Relaxed structures from a DFT study of the reaction CO* → C* + O* on Mo(110) precovered with 10.7 O per nm²

They can include metastable forms and reference structures, such as a clean host or a free molecule. Learned potentials proposed many of the starting structures, and made any amorphous part.

A slab (Mo64O12), relaxed in rev-vdW-DF2 with the first 32 atoms held:
76
Lattice="10.9074 0 0 -3.6358 10.2836 0 0 0 22.5" pbc="T T F"
Mo 0 0 6
Mo 2.727 0 6
Mo 5.454 0 6
Mo 8.181 0 6
Mo -0.909 2.571 6
Mo 1.818 2.571 6
Mo 4.545 2.571 6
Mo 7.272 2.571 6
Mo -1.818 5.142 6
Mo 0.909 5.142 6
Mo 3.636 5.142 6
Mo 6.363 5.142 6
Mo -2.727 7.713 6
Mo 0 7.713 6
Mo 2.727 7.713 6
Mo 5.454 7.713 6
Mo 0.909 1.285 8.226
Mo 3.636 1.285 8.226
Mo 6.363 1.285 8.226
Mo 9.089 1.285 8.226
Mo 0 3.856 8.226
Mo 2.727 3.856 8.226
Mo 5.454 3.856 8.226
Mo 8.181 3.856 8.226
Mo -0.909 6.427 8.226
Mo 1.818 6.427 8.226
Mo 4.545 6.427 8.226
Mo 7.272 6.427 8.226
Mo -1.818 8.998 8.226
Mo 0.909 8.998 8.226
Mo 3.636 8.998 8.226
Mo 6.363 8.998 8.226
Mo -1.811 5.144 10.448
Mo 0.951 5.126 10.428
Mo -0.007 7.708 10.446
Mo 2.745 7.689 10.449
Mo -0.885 2.566 10.481
Mo 1.84 2.564 10.479
Mo 4.546 2.569 10.477
Mo 7.28 2.558 10.481
Mo 3.659 5.122 10.458
Mo 6.358 5.142 10.471
Mo -2.707 7.69 10.47
Mo 5.493 7.676 10.474
Mo -3.588 10.261 10.488
Mo -0.897 10.269 10.483
Mo 1.829 10.267 10.465
Mo 4.575 10.259 10.495
Mo 8.169 3.77 12.64
Mo -0.813 6.357 12.554
Mo 1.815 6.445 12.573
Mo 1.078 9 12.63
Mo 3.767 8.99 12.649
Mo 1.01 1.221 12.719
Mo 9.194 1.183 12.734
Mo 3.743 1.276 12.72
Mo 6.442 1.252 12.741
Mo -0.048 3.803 12.67
Mo 5.451 3.785 12.72
Mo 4.554 6.414 12.723
Mo 6.537 8.942 12.707
Mo 2.68 3.85 12.751
Mo 7.334 6.25 12.793
Mo -1.651 8.956 12.8
O -2.159 7.284 13.819
O 5.09 8.059 13.843
O 2.352 0.256 13.907
O 5.048 0.253 13.889
O 7.755 0.277 13.896
O 10.524 0.252 13.91
O 1.26 2.911 13.886
O 4.022 2.911 13.921
O 6.813 2.897 13.897
O 9.475 2.879 13.859
O 5.908 5.457 13.902
O 3.048 5.572 13.853
